Relaxed crystal structures

YAuSe2 (P3m1), relaxed in r2SCAN+rVV10:
{"group": "P3m1", "cell": {"a": 4.241, "c": 6.513}, "sites": [["Y", "1a", 0, 0, 0], ["Au", "1b", "1/3", "2/3", 0.3831], ["Se", "1b", "1/3", "2/3", 0.7791], ["Se", "1c", "2/3", "1/3", 0.2473]]}

BaYAuSe3 (Cmcm), relaxed in r2SCAN+rVV10:
{"group": "Cmcm", "cell": {"a": 4.214, "b": 14.1, "c": 10.663}, "sites": [["Ba", "4c", 0, 0.7519, 0.25], ["Y", "4a", 0, 0, 0], ["Au", "4c", 0, 0.4633, 0.25], ["Se", "8f", 0, 0.3615, 0.0485], ["Se", "4c", 0, 0.0788, 0.25]]}

Tl2YCuSe3 (P63/mmc), relaxed in r2SCAN+rVV10:
{"group": "P6_3/mmc", "cell": {"a": 4.121, "c": 24.996}, "sites": [["Y", "2a", 0, 0, 0], ["Se", "4f", "1/3", "2/3", 0.0638], ["Tl", "4f", "2/3", "1/3", 0.1545], ["Se", "2b", 0, 0, 0.25], ["Cu", "2c", "1/3", "2/3", 0.25]]}

Tl2YAuS3 (C2/c), relaxed in r2SCAN+rVV10:
{"group": "C2/c", "cell": {"a": 24.758, "b": 4.172, "c": 7.082, "beta": 95.28}, "sites": [["Tl", "8f", 0.1028, 0.2473, 0.2888], ["Y", "4c", 0.25, 0.25, 0], ["Au", "4a", 0, 0, 0], ["S", "4e", 0, 0.6514, 0.25], ["S", "8f", 0.1919, 0.2531, 0.6468]]}

BaYAuTe2Se (Cmcm), relaxed in r2SCAN+rVV10:
{"group": "Cmcm", "cell": {"a": 4.405, "b": 14.76, "c": 10.93}, "sites": [["Ba", "4c", 0, 0.7388, 0.25], ["Y", "4a", 0, 0, 0], ["Au", "4c", 0, 0.4697, 0.25], ["Te", "8f", 0, 0.3569, 0.0514], ["Se", "4c", 0, 0.0733, 0.25]]}

BaYAuTeSe2 (Cmcm), relaxed in r2SCAN+rVV10:
{"group": "Cmcm", "cell": {"a": 4.257, "b": 14.6, "c": 11.135}, "sites": [["Ba", "4c", 0, 0.7738, 0.25], ["Y", "4a", 0, 0, 0], ["Au", "4c", 0, 0.4687, 0.25], ["Se", "8f", 0, 0.3692, 0.0548], ["Te", "4c", 0, 0.0901, 0.25]]}

BaYAuTeSe2 (C2/m), relaxed in r2SCAN+rVV10:
{"group": "C2/m", "cell": {"a": 14.717, "b": 4.244, "c": 11.203, "beta": 97.02}, "sites": [["Ba", "4i", 0.7737, 0, 0.2171], ["Y", "2a", 0, 0, 0], ["Y", "2c", 0, 0, 0.5], ["Au", "4i", 0.4739, 0, 0.2533], ["Se", "4i", 0.3715, 0, 0.0391], ["Se", "4i", 0.3703, 0, 0.4228], ["Te", "4i", 0.0944, 0, 0.265]]}

BaYAuSe3 (C2/m), relaxed in r2SCAN+rVV10:
{"group": "C2/m", "cell": {"a": 16.681, "b": 4.321, "c": 10.223, "beta": 104.42}, "sites": [["Ba", "4i", 0.1433, 0, 0.3309], ["Y", "4i", 0.3364, 0, 0.1506], ["Au", "2a", 0, 0, 0], ["Au", "2d", 0, 0.5, 0.5], ["Se", "4i", 0.7129, 0, 0.1355], ["Se", "4i", 0.3483, 0, 0.4371], ["Se", "4i", 0.9503, 0, 0.2025]]}

BaYAuSe3 (P21/m), relaxed in r2SCAN+rVV10:
{"group": "P2_1/m", "cell": {"a": 10.883, "b": 4.198, "c": 8.551, "beta": 123.12}, "sites": [["Ba", "2e", 0.7487, 0.75, 0.4554], ["Y", "2e", 0.1615, 0.25, 0.9813], ["Au", "2e", 0.4106, 0.75, 1.0085], ["Se", "2e", 0.1523, 0.75, 0.2056], ["Se", "2e", 0.4709, 0.25, 0.2343], ["Se", "2e", 0.1316, 0.75, 0.7304]]}
